Relaxed crystal structures

RePd3 (C2/m), relaxed in r2SCAN+rVV10:
{"group": "C2/m", "cell": {"a": 8.699, "b": 3.828, "c": 7.848, "beta": 116.87}, "sites": [["Re", "4i", 0.1399, 0, 0.4419], ["Pd", "4i", 0.1222, 0, 0.9311], ["Pd", "4i", 0.3754, 0, 0.8092], ["Pd", "4i", 0.3772, 0, 0.3172]]}

RePd3 (P-6m2), relaxed in r2SCAN+rVV10:
{"group": "P-6m2", "cell": {"a": 2.75, "c": 8.917}, "sites": [["Re", "1a", 0, 0, 0], ["Pd", "2h", "1/3", "2/3", 0.2414], ["Pd", "1f", "2/3", "1/3", 0.5]]}

Sc2O (I41/amd), relaxed in r2SCAN+rVV10:
{"group": "I4_1/amd", "origin": 2, "cell": {"a": 4.36, "c": 9.716}, "sites": [["Sc", "8e", 0, 0.25, 0.1074], ["O", "4a", 0, 0.75, 0.125]]}

Sc2O (R-3m), relaxed in r2SCAN+rVV10:
{"group": "R-3m", "cell": {"a": 3.198, "c": 15.658}, "sites": [["Sc", "6c", 0, 0, 0.2555], ["O", "3a", 0, 0, 0]]}

Sc2N (R-3m), relaxed in r2SCAN+rVV10:
{"group": "R-3m", "cell": {"a": 3.212, "c": 15.948}, "sites": [["Sc", "6c", 0, 0, 0.2569], ["N", "3a", 0, 0, 0]]}

Ca3N (P63/mcm), relaxed in r2SCAN+rVV10:
{"group": "P6_3/mcm", "cell": {"a": 6.559, "c": 6.254}, "sites": [["Ca", "6g", 0.2772, 0, 0.25], ["N", "2b", 0, 0, 0]]}

Ca3N (P63/mcm), relaxed in PBEsol:
{"group": "P6_3/mcm", "cell": {"a": 6.504, "c": 6.199}, "sites": [["Ca", "6g", 0.2781, 0, 0.25], ["N", "2b", 0, 0, 0]]}

Ca3N (P-3m1), relaxed in r2SCAN+rVV10:
{"group": "P-3m1", "cell": {"a": 3.647, "c": 9.587}, "sites": [["N", "1a", 0, 0, 0], ["Ca", "2d", "1/3", "2/3", 0.1283], ["Ca", "1b", 0, 0, 0.5]]}

Ca3N (P-3m1), relaxed in PBEsol:
{"group": "P-3m1", "cell": {"a": 3.616, "c": 9.501}, "sites": [["N", "1a", 0, 0, 0], ["Ca", "2d", "1/3", "2/3", 0.1294], ["Ca", "1b", 0, 0, 0.5]]}

NbMo5 (Cmmm), relaxed in r2SCAN+rVV10:
{"group": "Cmmm", "cell": {"a": 4.477, "b": 9.504, "c": 4.477}, "sites": [["Nb", "2a", 0, 0, 0], ["Mo", "2c", 0.5, 0, 0.5], ["Mo", "4i", 0, 0.3313, 0], ["Mo", "4j", 0, 0.1682, 0.5]]}

NbNi8 (I4/mmm), relaxed in r2SCAN+rVV10:
{"group": "I4/mmm", "cell": {"a": 7.507, "c": 3.532}, "sites": [["Nb", "2a", 0, 0, 0], ["Ni", "8h", 0.3299, 0.3299, 0], ["Ni", "8i", 0.3371, 0, 0]]}
